Relaxed structures: Fm-3m RbI(110) on Ia-3 Lu2O3(110)

2 cells of RbI(110) on 1 of Lu2O3(110), with [1-12] along [1-1-1]; the film is strained by −1.0% and −1.0% in the plane and +0.8% along its normal. The learned potential PET-MAD placed the film on the substrate, for up to three pairs of terminations. DFT then relaxed up to 6 Å on each side of the interface, with the rest of the substrate held and the rest of the film rigid, and the same atoms of each slab alone.

The interface (14 I, 40 Lu, 60 O and 14 Rb atoms), relaxed in r2SCAN+rVV10:
128
Lattice="8.8676 0 0 -2.9559 8.3605 0 0 0 48" pbc="T T F"
O 4.967 0.748 6.548
O 5.231 7.742 6.549
Lu 1.667 4.94 6.621
O 3.803 4.956 6.626
O -0.438 5.33 6.716
Lu 4.214 2.812 6.813
Lu -1.708 7.018 6.833
O 1.951 2.932 6.89
O 6.278 3.157 6.94
Lu 7.052 1.133 6.993
Lu 4.241 6.384 8.127
O -0.742 8.266 8.158
O 1.949 6.173 8.288
O -0.464 2.188 8.443
Lu -1.437 4.136 8.378
Lu 1.444 8.334 8.461
O 6.373 6.112 8.556
O 6.568 0.085 8.818
Lu 1.635 1.945 8.759
O 3.904 2.103 8.803
O 3.954 5.439 10.141
Lu -1.287 7.152 10.12
O 6.369 3.146 10.168
Lu 7.564 1.327 10.331
O -0.446 5.077 10.262
O 1.973 3.367 10.421
Lu 1.678 5.506 10.353
O 0.82 0.745 10.518
O 0.807 7.6 10.504
Lu 4.249 3.291 10.569
O 3.788 8.356 11.842
Lu 7.194 4.319 11.922
O -2.252 6.504 11.927
O 3.659 1.77 12.077
Lu 1.478 2.09 12.162
O -0.704 2.41 12.247
Lu 4.434 6.27 12.162
O 2.252 6.037 12.397
Lu 1.674 8.222 12.402
O 5.079 4.185 12.482
Lu 7.586 0.906 13.732
O 2.123 3.41 13.808
O -0.832 4.946 13.816
O 0.971 0.819 13.893
Lu 4.238 2.858 13.972
Lu -1.674 7.038 13.972
O 5.463 1.048 14.136
O 4.941 7.134 14.128
O 0.449 7.459 14.051
Lu 1.282 5.364 14.212
O 7.896 2.046 15.548
Lu 1.282 2.229 15.542
O 5.208 4.094 15.463
O 2.507 6.411 15.698
Lu 4.434 0 15.782
Lu -1.478 4.18 15.782
O 3.405 1.95 15.867
Lu 4.63 6.132 16.023
O -1.985 6.315 16.017
O 0.703 4.267 16.102
O 0.971 1.226 17.437
Lu 4.63 2.997 17.352
O 0.449 7.312 17.429
O 5.463 0.901 17.514
Lu 7.586 1.322 17.593
Lu 1.674 5.503 17.593
O 6.744 3.414 17.749
O 4.941 7.541 17.672
O 3.788 4.951 17.756
Lu -1.674 7.454 17.833
O 0.829 4.185 19.087
Lu 4.234 0.143 19.161
O 3.668 2.317 19.164
O 6.608 5.94 19.323
Lu 1.483 2.083 19.385
Lu 4.427 6.281 19.378
O 2.244 6.595 19.489
Lu -1.259 4.032 19.627
O 8.167 1.864 19.674
O -0.844 8.358 19.671
O 5.15 0.791 21.045
Lu 1.694 5.113 21.011
O 5.043 7.624 21.045
O 3.92 5.011 21.083
Lu 4.26 2.88 21.213
Lu -1.689 7.026 21.238
O 2.002 2.96 21.332
O 6.408 3.283 21.357
O -0.446 5.21 21.396
Lu 7.263 1.227 21.61
O 2.307 0.016 22.456
Lu 4.244 6.488 22.664
O 2.024 6.246 22.817
Lu 4.468 0.035 22.904
Lu 7.361 4.247 22.917
O 6.248 5.997 22.936
Lu 1.81 1.868 23.09
O -0.336 2.391 23.091
O 3.89 2.131 23.163
O 6.588 0.066 23.357
Rb 7.761 1.255 25.55
I 5.51 4.094 25.673
I 2.443 0.004 25.815
Rb 2.195 5.875 25.76
I 0.753 3.777 28.24
Rb 3.881 1.949 28.37
Rb -2.049 6.068 28.352
I 3.701 7.944 28.436
Rb 8.218 1.813 30.984
I 5.262 3.903 30.984
Rb 2.307 5.993 30.984
I -0.649 8.083 30.984
Rb 3.784 1.813 33.592
I 0.829 3.903 33.592
Rb 6.74 5.993 33.592
I 3.785 8.083 33.592
Rb 8.218 1.813 36.199
I 5.262 3.903 36.199
Rb 2.307 5.993 36.199
I -0.649 8.083 36.199
Rb 3.795 1.811 38.835
I 0.834 3.9 38.847
Rb -2.117 5.992 38.835
I 3.79 8.08 38.847
Rb -0.64 1.809 41.314
Rb 2.316 5.989 41.314
I 5.27 3.901 41.393
I -0.641 8.082 41.393

The strained slab of Fm-3m RbI(110) alone (14 I and 14 Rb atoms), relaxed in r2SCAN+rVV10:
28
Lattice="8.8676 0 0 -2.9559 8.3605 0 0 0 28.8" pbc="T T F"
I 5.282 3.917 6.6
I -0.626 8.097 6.602
Rb -0.624 1.826 6.679
Rb 2.33 6.01 6.67
I 0.852 3.92 9.149
Rb -2.105 6.002 9.148
I 3.805 8.096 9.15
Rb 3.81 1.827 9.157
Rb -0.636 1.833 11.791
I 5.275 3.924 11.791
Rb 2.32 6.014 11.791
I -0.636 8.104 11.791
Rb 3.797 1.833 14.399
I 0.842 3.924 14.399
Rb -2.114 6.014 14.399
I 3.797 8.104 14.399
Rb -0.636 1.833 17.006
I 5.275 3.924 17.006
Rb 2.32 6.014 17.006
I -0.636 8.104 17.006
Rb 3.808 1.832 19.642
Rb -2.104 6.012 19.642
I 0.847 3.921 19.654
I 3.803 8.101 19.654
Rb -0.627 1.829 22.121
Rb 2.329 6.01 22.121
I 5.283 3.922 22.2
I -0.629 8.102 22.2

The interface (14 I, 40 Lu, 60 O and 14 Rb atoms), relaxed in r2SCAN+rVV10:
128
Lattice="8.8676 0 0 -2.9559 8.3605 0 0 0 48" pbc="T T F"
O 0.826 4.126 6.54
O 3.718 2.289 6.623
Lu 4.181 0.213 6.77
O 6.438 5.718 6.762
O 2.374 6.754 6.781
Lu 1.488 2.146 6.944
Lu 4.46 6.322 6.981
O 8.203 1.874 7.131
Lu -1.201 4.028 7.122
O 2.187 0.006 7.163
Lu 1.667 5.172 8.212
O 3.911 5.049 8.523
Lu -1.661 7.018 8.541
O 5.08 7.588 8.493
O 5.077 0.771 8.551
Lu 4.254 2.891 8.627
O 1.996 2.998 8.822
O 6.369 3.281 8.789
O -0.438 5.22 8.778
Lu 7.225 1.225 8.886
O -0.718 8.261 10.142
O 1.968 6.208 10.22
Lu 4.228 6.411 10.269
O -0.435 2.232 10.414
Lu -1.466 4.191 10.486
Lu 1.472 8.357 10.501
O 6.359 6.129 10.561
Lu 1.685 1.959 10.713
O 3.935 2.155 10.72
O 6.63 0.071 10.826
O 6.361 3.132 12.148
Lu -1.282 7.177 12.072
O -0.449 5.082 12.233
O 3.927 5.407 12.156
Lu 7.586 1.322 12.312
Lu 1.674 5.503 12.312
O 1.985 3.361 12.391
O 0.832 0.77 12.476
O 0.832 7.595 12.468
Lu 4.238 3.274 12.552
O 3.788 8.356 13.802
Lu 7.194 4.319 13.882
O -2.252 6.504 13.887
O 3.659 1.77 14.037
Lu 1.478 2.09 14.122
Lu 4.434 6.27 14.122
O -0.704 2.41 14.207
O 5.079 4.185 14.442
O 2.252 6.037 14.357
Lu 1.674 8.222 14.362
Lu 7.586 0.906 15.692
O 2.123 3.41 15.768
O -0.832 4.946 15.776
O 0.971 0.819 15.853
Lu 4.238 2.858 15.932
Lu -1.674 7.038 15.932
O 0.449 7.459 16.011
O 5.463 1.048 16.096
O 4.941 7.134 16.088
Lu 1.282 5.364 16.172
O 5.208 4.094 17.422
O 7.896 2.046 17.507
Lu 1.282 2.229 17.502
Lu 4.434 0 17.742
Lu -1.478 4.18 17.742
O 2.507 6.411 17.657
O 3.405 1.95 17.827
Lu 4.63 6.132 17.982
O -1.985 6.315 17.977
O 0.703 4.267 18.062
Lu 4.641 3.003 19.301
O 0.975 1.236 19.404
O 0.439 7.323 19.39
O 5.474 0.894 19.48
Lu 7.589 1.336 19.543
Lu 1.667 5.499 19.553
O 4.958 7.558 19.578
O 6.764 3.443 19.749
O 3.765 4.945 19.657
Lu -1.689 7.472 19.749
Lu 4.237 0.106 21.134
O 3.647 2.263 21.06
O 0.833 4.184 21.117
O 6.635 5.967 21.276
Lu 1.47 2.097 21.405
Lu 4.38 6.278 21.351
O 2.227 6.58 21.43
O 8.147 1.861 21.598
O 2.11 0.005 21.728
Lu -1.291 4.05 21.711
O 3.896 4.84 22.725
Lu 1.74 4.996 22.916
O 5.075 7.625 22.862
Lu 4.209 2.848 23.008
Lu -1.777 7.061 22.993
O 5.041 0.746 23.066
Lu 7.097 1.095 23.251
O 2.078 2.914 23.28
O 6.393 3.155 23.251
O -0.369 5.522 23.422
Rb 0.861 8.068 25.545
I 0.355 1.02 25.569
Rb 6.976 4.226 25.648
I 3.353 5.668 25.882
I 5.162 1.791 28.166
Rb 2.014 3.588 28.345
I -0.755 5.977 28.439
Rb 4.941 7.777 28.427
I 0.617 1.627 30.994
Rb 6.529 3.717 30.994
I 3.573 5.807 30.994
Rb 0.617 7.897 30.994
I 5.051 1.627 33.602
Rb 2.095 3.717 33.602
I -0.861 5.807 33.602
Rb 5.051 7.897 33.602
I 0.617 1.627 36.209
Rb 6.529 3.717 36.209
I 3.573 5.807 36.209
Rb 0.617 7.897 36.209
Rb 2.106 3.716 38.845
Rb 5.061 7.896 38.845
I 5.057 1.624 38.857
I -0.855 5.805 38.857
Rb 6.539 3.713 41.324
Rb 0.627 7.894 41.324
I 0.625 1.626 41.403
I 3.581 5.806 41.403
